Relaxed structures from a DFT study of Cr on Al's site in Al2O3 (R-3c)

They can include metastable forms and reference structures, such as a clean host or a free molecule. Learned potentials proposed many of the starting structures, and made any amorphous part.

A periodic cell (Al75CrO114, charge +1, net moment 2 μB), relaxed in HSE06:
190
Lattice="4.7529 10.9763 -4.3267 7.1293 -9.6043 -4.3267 -11.8822 -1.372 -4.3267" pbc="T T T"
O -0.727 -1.483 -11.902
O 1.648 0.112 -11.901
O -0.922 1.371 -11.899
Al -0.002 -0.001 -11.059
Al -0.001 -2.744 -10.576
Al -2.379 1.371 -10.574
Al 2.376 1.372 -10.577
O -1.643 -5.37 -9.732
O -3.83 -4.121 -9.739
O 0.922 -4.114 -9.734
O -1.65 -2.854 -9.736
O 3.105 -2.855 -9.734
O -4.031 -1.262 -9.733
O 0.726 -1.259 -9.736
O 5.48 -1.262 -9.734
O -1.457 0.001 -9.734
O 3.296 0.001 -9.734
O -4.03 1.258 -9.734
O 0.728 1.26 -9.734
O 5.479 1.259 -9.736
O -1.65 2.854 -9.734
O 3.103 2.855 -9.734
O -3.832 4.114 -9.733
O 0.922 4.116 -9.736
O -1.648 5.374 -9.734
Al -4.753 -5.489 -8.894
Al 0.004 -5.482 -8.887
Al -2.379 -1.372 -8.896
Al 2.376 -1.374 -8.903
Al 7.13 -1.374 -8.896
Al -4.753 2.745 -8.892
Al -0.002 2.745 -8.903
Al 4.754 2.745 -8.903
Al -2.374 6.853 -8.887
Al -4.755 -8.234 -8.403
Al -2.378 -4.114 -8.412
Al 2.376 -4.116 -8.413
Al -4.75 0.006 -8.411
Al -0.008 -0.002 -8.418
Al 4.758 -0.005 -8.418
Al 9.504 -0.001 -8.412
Al -2.377 4.116 -8.413
Al 2.377 4.123 -8.418
Al -4.751 8.232 -8.403
O -0.923 -9.604 -7.575
O -3.104 -8.345 -7.575
O -5.481 -6.749 -7.573
O -0.729 -6.748 -7.572
O -3.298 -5.49 -7.576
O 1.454 -5.487 -7.57
O -5.481 -4.227 -7.573
O -0.73 -4.227 -7.57
O 4.025 -4.227 -7.57
O -3.107 -2.632 -7.573
O 1.645 -2.631 -7.57
O 6.401 -2.634 -7.572
O -5.685 -1.365 -7.568
O -0.923 -1.371 -7.57
O 3.828 -1.368 -7.565
O 8.585 -1.375 -7.573
O -3.106 -0.111 -7.572
O 1.645 -0.113 -7.572
O 6.401 -0.113 -7.57
O -5.485 1.486 -7.57
O -0.723 1.484 -7.565
O 4.027 1.482 -7.572
O 8.778 1.482 -7.57
O -3.297 2.744 -7.57
O 1.455 2.747 -7.572
O 6.208 2.74 -7.57
O -5.481 4.004 -7.57
O -0.725 4.007 -7.57
O 4.022 3.999 -7.565
O 8.776 4.003 -7.57
O -7.858 5.599 -7.573
O -3.103 5.599 -7.57
O 1.649 5.601 -7.57
O -5.675 6.861 -7.573
O -0.921 6.861 -7.57
O -3.104 8.121 -7.572
Al 2.376 1.372 -6.792
Al -7.129 -6.862 -6.729
Al -2.377 -6.859 -6.732
Al 2.374 -6.86 -6.729
Al -4.75 -2.749 -6.73
Al -0.008 -2.746 -6.731
Al 4.754 -2.746 -6.732
Al 9.508 -2.739 -6.73
Al -7.118 1.403 -6.711
Al -2.38 1.372 -6.732
Al 7.134 1.367 -6.731
Al -4.753 5.49 -6.729
Al 0.001 5.495 -6.731
Al 4.753 5.491 -6.732
Al -2.376 9.604 -6.732
Al -2.384 -1.375 -6.255
Al 2.366 -1.392 -6.263
Al 7.134 -1.376 -6.255
Al 4.774 2.746 -6.263
Al -0.013 2.762 -6.263
Al 2.377 6.867 -6.255
Al 2.375 -9.605 -6.249
Al -4.753 -5.488 -6.249
Al 0 -5.486 -6.247
Al 4.744 -5.485 -6.248
Al -7.116 -1.391 -6.227
Al -4.747 2.749 -6.248
Al -9.498 2.766 -6.227
Al -2.376 6.859 -6.247
Al 7.13 6.852 -6.248
O 3.1 -8.12 -5.407
O 0.919 -6.859 -5.407
O 5.67 -6.862 -5.407
O -1.648 -5.599 -5.407
O 3.101 -5.599 -5.407
O 7.859 -5.608 -5.417
O -8.776 -4.006 -5.407
O -4.024 -4.005 -5.409
O 0.728 -4 -5.407
O 5.48 -4.007 -5.408
O -6.206 -2.753 -5.405
O -1.454 -2.739 -5.407
O 3.297 -2.741 -5.406
O -8.773 -1.482 -5.416
O -4.031 -1.484 -5.412
O 0.731 -1.475 -5.401
O 5.485 -1.491 -5.411
O -6.41 0.113 -5.417
O -1.659 0.111 -5.411
O 3.115 0.117 -5.414
O -8.59 1.376 -5.416
O -3.834 1.373 -5.408
O 0.92 1.359 -5.414
O 5.664 1.371 -5.401
O -6.402 2.636 -5.407
O -1.647 2.63 -5.406
O 3.092 2.64 -5.414
O -4.024 4.229 -5.407
O 0.733 4.22 -5.401
O 5.477 4.226 -5.406
O -1.452 5.485 -5.407
O 3.301 5.497 -5.411
O 0.731 6.744 -5.407
O 5.482 6.749 -5.408
O 3.106 8.348 -5.412
O 0.919 9.603 -5.409
Al 4.744 -8.231 -4.56
Al -2.376 -4.114 -4.57
Al 2.376 -4.117 -4.566
Al -9.506 0 -4.564
Al -4.755 0 -4.567
Al -0.038 -0.016 -4.571
Al 4.785 -0.025 -4.572
Al -2.378 4.116 -4.566
Al 2.381 4.157 -4.571
Al 4.753 8.234 -4.567
Al 2.375 -6.86 -4.086
Al 0.003 -2.75 -4.085
Al 4.754 -2.754 -4.086
Al -4.752 -2.744 -4.085
Al -7.131 1.374 -4.076
Al -2.387 1.375 -4.086
Cr 2.376 1.372 -4.107
Al -0.008 5.488 -4.085
Al 4.76 5.495 -4.086
O 1.483 0.001 -3.251
O 4.009 1.285 -3.251
O 1.635 2.83 -3.251
O 1.647 -5.377 -3.244
O -0.921 -4.115 -3.246
O 3.831 -4.117 -3.243
O -3.103 -2.854 -3.247
O 1.652 -2.854 -3.243
O -5.483 -1.259 -3.249
O -0.717 -1.255 -3.242
O 4.03 -1.251 -3.249
O -3.298 0 -3.246
O -5.482 1.26 -3.247
O -0.723 1.251 -3.249
O -3.105 2.856 -3.243
O -0.922 4.112 -3.243
O 3.82 4.116 -3.249
O 1.648 5.364 -3.242
Al -2.383 -1.373 -2.403
Al 2.396 -1.397 -2.384
Al -0.033 2.739 -2.384
Al -0.024 -0.003 -1.9
O 0.926 -1.366 -1.09
O -1.658 -0.11 -1.079
O 0.726 1.478 -1.089

A periodic cell (Al75CrO114, net moment 3 μB), relaxed in HSE06:
190
Lattice="4.7529 10.9763 -4.3267 7.1293 -9.6043 -4.3267 -11.8822 -1.372 -4.3267" pbc="T T T"
O -0.73 -1.484 -11.896
O 1.648 0.112 -11.9
O -0.921 1.373 -11.899
Al -0.001 0 -11.059
Al 0.001 -2.744 -10.576
Al -2.377 1.373 -10.577
Al 2.376 1.372 -10.581
O -1.649 -5.375 -9.733
O -3.832 -4.113 -9.732
O 0.921 -4.117 -9.734
O -1.648 -2.855 -9.735
O 3.103 -2.856 -9.736
O -4.024 -1.26 -9.737
O 0.727 -1.26 -9.737
O 5.48 -1.26 -9.736
O -1.456 0 -9.736
O 3.297 0 -9.738
O -4.024 1.261 -9.734
O 0.727 1.26 -9.738
O 5.48 1.26 -9.737
O -1.649 2.857 -9.736
O 3.103 2.856 -9.738
O -3.832 4.115 -9.734
O 0.92 4.117 -9.737
O -1.65 5.377 -9.734
Al -4.755 -5.484 -8.89
Al 0 -5.488 -8.893
Al -2.376 -1.372 -8.894
Al 2.376 -1.372 -8.9
Al 7.129 -1.371 -8.894
Al -4.751 2.744 -8.892
Al -0.001 2.744 -8.9
Al 4.753 2.745 -8.9
Al -2.377 6.86 -8.893
Al -4.753 -8.229 -8.411
Al -2.377 -4.117 -8.413
Al 2.375 -4.117 -8.413
Al -4.75 0.001 -8.411
Al -0.003 0 -8.416
Al 4.754 -0.002 -8.416
Al 9.506 0.001 -8.413
Al -2.377 4.117 -8.413
Al 2.377 4.119 -8.416
Al -4.756 8.232 -8.411
O -0.922 -9.605 -7.573
O -3.104 -8.344 -7.573
O -5.483 -6.748 -7.568
O -0.728 -6.749 -7.572
O -3.298 -5.486 -7.569
O 1.455 -5.488 -7.571
O -5.482 -4.229 -7.57
O -0.728 -4.229 -7.571
O 4.022 -4.226 -7.571
O -3.101 -2.633 -7.571
O 1.646 -2.634 -7.573
O 6.4 -2.631 -7.572
O -5.658 -1.381 -7.573
O -0.921 -1.372 -7.572
O 3.831 -1.376 -7.578
O 8.583 -1.368 -7.571
O -3.103 -0.112 -7.572
O 1.648 -0.114 -7.58
O 6.401 -0.111 -7.572
O -5.473 1.487 -7.569
O -0.732 1.486 -7.578
O 4.027 1.485 -7.58
O 8.778 1.484 -7.572
O -3.295 2.746 -7.571
O 1.453 2.745 -7.58
O 6.21 2.743 -7.573
O -5.48 4.005 -7.571
O -0.728 4.007 -7.573
O 4.028 4.007 -7.578
O 8.778 4.005 -7.571
O -7.856 5.6 -7.57
O -3.105 5.6 -7.571
O 1.648 5.599 -7.572
O -5.674 6.859 -7.568
O -0.923 6.861 -7.572
O -3.105 8.121 -7.572
Al 2.376 1.372 -6.76
Al -7.13 -6.86 -6.73
Al -2.377 -6.86 -6.732
Al 2.376 -6.86 -6.73
Al -4.749 -2.748 -6.729
Al -0.004 -2.745 -6.73
Al 4.753 -2.744 -6.73
Al 9.506 -2.738 -6.729
Al -7.121 1.381 -6.723
Al -2.377 1.371 -6.73
Al 7.132 1.37 -6.73
Al -4.753 5.488 -6.73
Al 0 5.492 -6.73
Al 4.752 5.489 -6.73
Al -2.376 9.604 -6.732
Al 2.373 -1.384 -6.259
Al 4.764 2.748 -6.259
Al -0.01 2.753 -6.259
Al -2.377 6.86 -6.25
Al 2.375 6.862 -6.25
Al 2.376 -9.603 -6.249
Al -4.754 -5.489 -6.249
Al 0 -5.489 -6.25
Al 4.749 -5.485 -6.249
Al -7.122 -1.37 -6.244
Al -2.378 -1.373 -6.25
Al 7.13 -1.372 -6.25
Al -9.512 2.75 -6.244
Al -4.749 2.746 -6.249
Al 7.128 6.856 -6.249
O 3.104 -8.12 -5.407
O 0.921 -6.86 -5.409
O 5.67 -6.859 -5.408
O -1.65 -5.6 -5.409
O 3.103 -5.6 -5.407
O 7.851 -5.593 -5.397
O -8.778 -4.008 -5.408
O -4.026 -4.006 -5.408
O 0.726 -4.006 -5.408
O 5.478 -4.004 -5.407
O -6.208 -2.745 -5.407
O -1.457 -2.746 -5.41
O 3.296 -2.747 -5.409
O -8.779 -1.485 -5.41
O -4.024 -1.485 -5.406
O 0.727 -1.486 -5.41
O 5.484 -1.487 -5.408
O -6.394 0.113 -5.397
O -1.654 0.11 -5.408
O 3.13 0.095 -5.44
O -8.584 1.373 -5.41
O -3.831 1.373 -5.407
O 0.892 1.358 -5.44
O 5.676 1.373 -5.41
O -6.399 2.634 -5.408
O -1.651 2.635 -5.409
O 3.105 2.664 -5.44
O -4.025 4.229 -5.408
O 0.725 4.23 -5.41
O 5.483 4.228 -5.409
O -1.457 5.49 -5.408
O 3.298 5.493 -5.408
O 5.48 6.747 -5.407
O 0.726 6.75 -5.41
O 3.101 8.343 -5.406
O 0.92 9.605 -5.408
Al 4.752 -8.232 -4.566
Al -2.378 -4.116 -4.567
Al 2.375 -4.118 -4.565
Al -9.506 0 -4.572
Al -4.749 0 -4.563
Al -0.013 -0.012 -4.561
Al 4.769 -0.005 -4.561
Al -2.378 4.118 -4.565
Al 2.372 4.133 -4.561
Al 4.75 8.229 -4.563
Al 2.377 -6.861 -4.087
Al -4.754 -2.744 -4.086
Al -0.002 -2.747 -4.085
Al 4.751 -2.746 -4.086
Al -7.128 1.37 -4.084
Al -2.378 1.374 -4.086
Cr 2.376 1.372 -4.124
Al -0.003 5.491 -4.085
Al 4.754 5.488 -4.086
O 1.648 -5.38 -3.244
O -0.923 -4.118 -3.245
O 3.831 -4.117 -3.244
O -3.107 -2.858 -3.244
O 1.647 -2.864 -3.242
O -5.48 -1.261 -3.243
O -0.744 -1.27 -3.246
O 4.025 -1.261 -3.246
O 1.418 -0.052 -3.225
O -3.299 0.001 -3.243
O -5.48 1.262 -3.241
O -0.729 1.26 -3.246
O 4.089 1.255 -3.225
O -3.106 2.857 -3.244
O 1.621 2.914 -3.225
O -0.928 4.121 -3.243
O 3.831 4.117 -3.246
O 1.648 5.396 -3.246
Al -2.383 -1.374 -2.402
Al 2.379 -1.384 -2.396
Al -0.013 2.748 -2.396
Al -0.003 -0.008 -1.917
O 0.918 -1.379 -1.07
O -1.651 -0.112 -1.08
O 0.726 1.485 -1.083

A periodic cell (Al75CrO114, charge -1, net moment 4 μB), relaxed in HSE06:
190
Lattice="4.7529 10.9763 -4.3267 7.1293 -9.6043 -4.3267 -11.8822 -1.372 -4.3267" pbc="T T T"
O -0.736 -1.486 -11.883
O 1.645 0.113 -11.897
O -0.921 1.374 -11.9
Al -0.002 0 -11.053
Al 0.005 -2.743 -10.569
Al -2.374 1.374 -10.576
Al 2.374 1.371 -10.585
O -1.649 -5.372 -9.732
O -3.833 -4.107 -9.726
O 0.921 -4.118 -9.73
O -1.646 -2.854 -9.732
O 3.102 -2.856 -9.735
O -4.018 -1.258 -9.738
O 0.729 -1.26 -9.732
O 5.479 -1.259 -9.738
O -1.455 0.001 -9.736
O 3.297 -0.001 -9.744
O -4.017 1.263 -9.733
O 0.726 1.26 -9.742
O 5.481 1.262 -9.744
O -1.648 2.859 -9.738
O 3.102 2.857 -9.75
O -3.829 4.115 -9.734
O 0.918 4.117 -9.741
O -1.651 5.379 -9.733
Al -4.758 -5.479 -8.886
Al -0.001 -5.49 -8.893
Al -2.373 -1.369 -8.889
Al 2.378 -1.367 -8.891
Al 7.124 -1.372 -8.89
Al -4.749 2.743 -8.892
Al 0.003 2.744 -8.894
Al 4.751 2.747 -8.907
Al -2.382 6.861 -8.892
Al -4.751 -8.226 -8.416
Al -2.375 -4.116 -8.412
Al 2.375 -4.113 -8.412
Al -4.753 -0.004 -8.41
Al 0.008 0.005 -8.405
Al 4.749 0.005 -8.414
Al 9.505 0.002 -8.41
Al -2.375 4.118 -8.413
Al 2.38 4.111 -8.413
Al -4.767 8.229 -8.41
O -0.924 -9.607 -7.576
O -3.105 -8.344 -7.576
O -5.485 -6.748 -7.564
O -0.727 -6.749 -7.576
O -3.298 -5.483 -7.568
O 1.457 -5.487 -7.574
O -5.483 -4.231 -7.568
O -0.725 -4.228 -7.574
O 4.019 -4.225 -7.569
O -3.095 -2.635 -7.569
O 1.647 -2.633 -7.573
O 6.401 -2.63 -7.571
O -5.634 -1.397 -7.576
O -0.919 -1.37 -7.572
O 3.837 -1.384 -7.592
O 8.58 -1.36 -7.566
O -3.102 -0.112 -7.57
O 1.656 -0.107 -7.577
O 6.399 -0.11 -7.573
O -5.459 1.492 -7.567
O -0.743 1.487 -7.589
O 4.034 1.492 -7.6
O 8.778 1.486 -7.57
O -3.292 2.749 -7.57
O 1.441 2.743 -7.596
O 6.22 2.744 -7.58
O -5.479 4.006 -7.571
O -0.733 4.009 -7.573
O 4.056 4.034 -7.631
O 8.78 4.006 -7.572
O -7.851 5.6 -7.565
O -3.107 5.599 -7.571
O 1.647 5.594 -7.573
O -5.673 6.854 -7.554
O -0.927 6.857 -7.572
O -3.11 8.119 -7.574
Al -7.13 -6.859 -6.729
Al -2.378 -6.86 -6.733
Al 2.377 -6.858 -6.732
Al -4.743 -2.75 -6.73
Al 0.001 -2.744 -6.725
Al 4.751 -2.74 -6.73
Al 9.507 -2.729 -6.729
Al -7.113 1.384 -6.726
Al -2.374 1.371 -6.728
Al 2.39 1.396 -6.688
Al 7.131 1.372 -6.727
Al -4.753 5.486 -6.726
Al -0.002 5.486 -6.726
Al 4.751 5.49 -6.737
Al -2.379 9.604 -6.732
Al -0.002 -5.489 -6.251
Al 2.378 -1.365 -6.254
Al -4.745 2.745 -6.25
Al -0.003 2.742 -6.255
Al -9.524 2.762 -6.256
Al 4.768 2.761 -6.279
Al 7.125 6.849 -6.25
Al 2.372 -9.599 -6.249
Al -4.756 -5.491 -6.248
Al 4.751 -5.483 -6.25
Al -7.116 -1.363 -6.249
Al -2.373 -1.373 -6.244
Al 7.127 -1.369 -6.246
Al -2.379 6.86 -6.249
Al 2.373 6.856 -6.246
O 3.125 2.76 -5.572
O 3.155 0.085 -5.467
O 0.872 1.362 -5.453
O 3.108 -8.12 -5.407
O 0.929 -6.862 -5.422
O 5.669 -6.857 -5.406
O -1.654 -5.598 -5.419
O 3.105 -5.598 -5.408
O 7.845 -5.584 -5.379
O -8.782 -4.014 -5.406
O -4.029 -4.008 -5.408
O 0.725 -4.012 -5.409
O 5.477 -4 -5.406
O -1.462 -2.755 -5.416
O -6.209 -2.745 -5.405
O 3.294 -2.747 -5.41
O -8.786 -1.489 -5.414
O -4.02 -1.488 -5.4
O 0.72 -1.497 -5.416
O 5.484 -1.484 -5.406
O -6.383 0.113 -5.377
O -1.653 0.11 -5.407
O -8.583 1.376 -5.413
O -3.829 1.373 -5.405
O 5.687 1.381 -5.415
O -6.395 2.636 -5.408
O -1.655 2.638 -5.41
O -4.024 4.229 -5.407
O 0.717 4.237 -5.412
O 5.496 4.235 -5.418
O -1.461 5.493 -5.406
O 3.302 5.501 -5.41
O 5.481 6.745 -5.404
O 0.72 6.754 -5.411
O 3.09 8.336 -5.393
O 0.912 9.606 -5.407
Al 4.755 -8.232 -4.566
Al -2.379 -4.12 -4.565
Al 2.371 -4.117 -4.565
Al -9.509 0 -4.583
Al -4.745 0 -4.559
Al 0.008 -0.006 -4.554
Al 4.751 0.015 -4.565
Al -2.375 4.119 -4.564
Al 2.383 4.096 -4.584
Al 4.742 8.217 -4.551
Al 2.38 -6.861 -4.09
Al -4.76 -2.747 -4.086
Al -0.011 -2.738 -4.079
Al 4.748 -2.736 -4.087
Al -7.127 1.366 -4.088
Al -2.371 1.37 -4.086
Al 0.01 5.488 -4.081
Al 4.751 5.483 -4.093
Cr 2.376 1.366 -4.005
O -0.811 -1.301 -3.251
O 3.84 4.117 -3.252
O 1.654 -5.386 -3.246
O -0.928 -4.117 -3.247
O 3.834 -4.117 -3.244
O -3.123 -2.87 -3.24
O 1.642 -2.891 -3.238
O -5.481 -1.265 -3.24
O 4.02 -1.263 -3.243
O 1.31 -0.202 -3.192
O -3.308 0.003 -3.24
O -5.48 1.265 -3.239
O -0.736 1.259 -3.241
O 4.173 1.252 -3.199
O -3.106 2.856 -3.245
O 1.597 2.998 -3.202
O -0.935 4.127 -3.239
O 1.654 5.43 -3.249
Al -2.405 -1.385 -2.4
Al 2.365 -1.401 -2.396
Al -0.009 2.747 -2.401
Al -0.012 -0.043 -1.918
O -1.658 -0.118 -1.073
O 0.723 1.479 -1.089
O 0.905 -1.402 -1.03

A periodic cell (Al75CrO114, charge +1, net moment 2 μB), relaxed in DD-r2SCAN (32.2% exact exchange):
190
Lattice="4.7188 10.8976 -4.2966 7.0782 -9.5354 -4.2966 -11.797 -1.3622 -4.2966" pbc="T T T"
O -0.722 -1.472 -11.819
O 1.636 0.111 -11.818
O -0.914 1.361 -11.816
Al -0.001 -0.001 -10.981
Al 0 -2.724 -10.503
Al -2.362 1.361 -10.501
Al 2.359 1.362 -10.504
O -1.631 -5.332 -9.665
O -3.803 -4.091 -9.671
O 0.915 -4.084 -9.666
O -1.638 -2.833 -9.668
O 3.084 -2.834 -9.666
O -4.002 -1.254 -9.666
O 0.722 -1.251 -9.668
O 5.441 -1.253 -9.666
O -1.447 0 -9.666
O 3.272 0.001 -9.666
O -4.001 1.25 -9.666
O 0.723 1.252 -9.666
O 5.44 1.251 -9.668
O -1.637 2.833 -9.666
O 3.081 2.834 -9.666
O -3.805 4.084 -9.665
O 0.915 4.086 -9.668
O -1.636 5.336 -9.666
Al -4.719 -5.45 -8.831
Al 0.004 -5.443 -8.824
Al -2.362 -1.363 -8.834
Al 2.359 -1.364 -8.84
Al 7.079 -1.364 -8.834
Al -4.718 2.725 -8.83
Al -0.002 2.725 -8.84
Al 4.72 2.725 -8.84
Al -2.357 6.804 -8.824
Al -2.36 -4.085 -8.354
Al 2.359 -4.087 -8.355
Al -4.715 0.006 -8.354
Al -0.008 -0.003 -8.36
Al 4.724 -0.005 -8.36
Al 9.436 -0.001 -8.354
Al -2.36 4.086 -8.355
Al 2.36 4.094 -8.36
Al -4.721 -8.175 -8.346
Al -4.717 8.172 -8.346
O -0.915 -9.536 -7.522
O -3.082 -8.284 -7.522
O -5.441 -6.701 -7.52
O -0.724 -6.7 -7.519
O -3.274 -5.451 -7.523
O 1.445 -5.448 -7.517
O -5.442 -4.196 -7.52
O -0.725 -4.197 -7.517
O 3.995 -4.196 -7.518
O -3.085 -2.614 -7.521
O 1.633 -2.613 -7.518
O 6.355 -2.616 -7.52
O -5.643 -1.356 -7.516
O -0.916 -1.362 -7.518
O 3.801 -1.358 -7.512
O 8.524 -1.365 -7.521
O -3.084 -0.11 -7.52
O 1.633 -0.112 -7.519
O 6.355 -0.112 -7.518
O -5.445 1.474 -7.517
O -0.718 1.473 -7.512
O 3.998 1.47 -7.519
O 8.715 1.471 -7.517
O -3.273 2.724 -7.518
O 1.445 2.727 -7.519
O 6.164 2.721 -7.518
O -5.441 3.976 -7.517
O -0.72 3.978 -7.518
O 3.993 3.971 -7.512
O 8.713 3.975 -7.517
O -7.802 5.558 -7.52
O -3.081 5.558 -7.517
O 1.637 5.56 -7.518
O -5.633 6.812 -7.52
O -0.913 6.812 -7.517
O -3.082 8.063 -7.519
Al -7.078 -6.813 -6.681
Al -2.36 -6.81 -6.684
Al 2.357 -6.811 -6.681
Al -4.716 -2.729 -6.682
Al -0.008 -2.726 -6.684
Al 4.72 -2.726 -6.684
Al 9.44 -2.719 -6.682
Al -7.066 1.392 -6.663
Al -2.362 1.361 -6.684
Al 2.359 1.362 -6.745
Al 7.083 1.357 -6.684
Al -4.718 5.45 -6.681
Al 0.001 5.456 -6.684
Al 4.719 5.451 -6.684
Al -2.359 9.535 -6.684
Al 2.359 -9.536 -6.207
Al -4.719 -5.449 -6.207
Al 0 -5.447 -6.204
Al 4.71 -5.446 -6.205
Al -7.065 -1.381 -6.185
Al -2.366 -1.365 -6.212
Al 2.35 -1.382 -6.22
Al 7.083 -1.367 -6.212
Al -9.43 2.745 -6.185
Al -4.713 2.73 -6.205
Al -0.013 2.742 -6.22
Al 4.74 2.726 -6.22
Al -2.359 6.809 -6.204
Al 2.36 6.818 -6.212
Al 7.079 6.802 -6.205
O 3.079 -8.063 -5.37
O 0.912 -6.81 -5.369
O 5.629 -6.813 -5.37
O -1.636 -5.559 -5.369
O 3.08 -5.559 -5.369
O 7.803 -5.566 -5.378
O -8.712 -3.979 -5.37
O -3.995 -3.977 -5.372
O 0.723 -3.972 -5.369
O 5.441 -3.979 -5.37
O -6.162 -2.733 -5.368
O -1.445 -2.719 -5.369
O 3.273 -2.721 -5.368
O -8.71 -1.47 -5.378
O -4.001 -1.473 -5.374
O 0.725 -1.464 -5.364
O 5.447 -1.48 -5.374
O -6.363 0.112 -5.379
O -1.646 0.109 -5.374
O 3.093 0.115 -5.374
O 0.913 1.349 -5.373
O -8.529 1.365 -5.378
O -3.807 1.363 -5.37
O 5.623 1.36 -5.364
O -6.356 2.618 -5.37
O -1.634 2.612 -5.368
O 3.071 2.621 -5.373
O -3.995 4.198 -5.369
O 0.728 4.19 -5.364
O 5.438 4.195 -5.368
O -1.443 5.446 -5.369
O 3.276 5.457 -5.374
O 0.726 6.697 -5.369
O 5.443 6.701 -5.37
O 3.084 8.287 -5.374
O 0.912 9.534 -5.372
Al 4.711 -8.172 -4.528
Al -2.359 -4.085 -4.537
Al 2.359 -4.088 -4.533
Al -9.438 0 -4.531
Al -4.721 0 -4.535
Al -0.039 -0.018 -4.539
Al 4.753 -0.025 -4.539
Al -2.361 4.087 -4.533
Al 2.363 4.129 -4.539
Al 4.719 8.174 -4.535
Al 2.359 -6.811 -4.058
Al -4.718 -2.725 -4.057
Al 0.003 -2.731 -4.057
Al 4.72 -2.734 -4.058
Al -2.369 1.365 -4.058
Cr 2.359 1.362 -4.076
Al -0.008 5.449 -4.057
Al 4.726 5.455 -4.058
Al -7.079 1.364 -4.049
O 1.635 -5.339 -3.221
O -0.913 -4.086 -3.223
O 3.804 -4.087 -3.22
O -3.081 -2.833 -3.224
O 1.639 -2.833 -3.22
O -5.443 -1.251 -3.226
O -0.713 -1.247 -3.219
O 4 -1.243 -3.226
O -3.273 0 -3.223
O 1.471 -0.002 -3.229
O -0.718 1.243 -3.226
O -5.443 1.251 -3.224
O 3.984 1.275 -3.229
O -3.083 2.835 -3.22
O 1.622 2.813 -3.229
O -0.914 4.083 -3.22
O 3.794 4.086 -3.226
O 1.636 5.327 -3.219
Al -2.366 -1.363 -2.385
Al 2.378 -1.388 -2.367
Al -0.033 2.72 -2.367
Al -0.023 -0.003 -1.888
O 0.918 -1.357 -1.082
O -1.646 -0.109 -1.071
O 0.722 1.467 -1.081
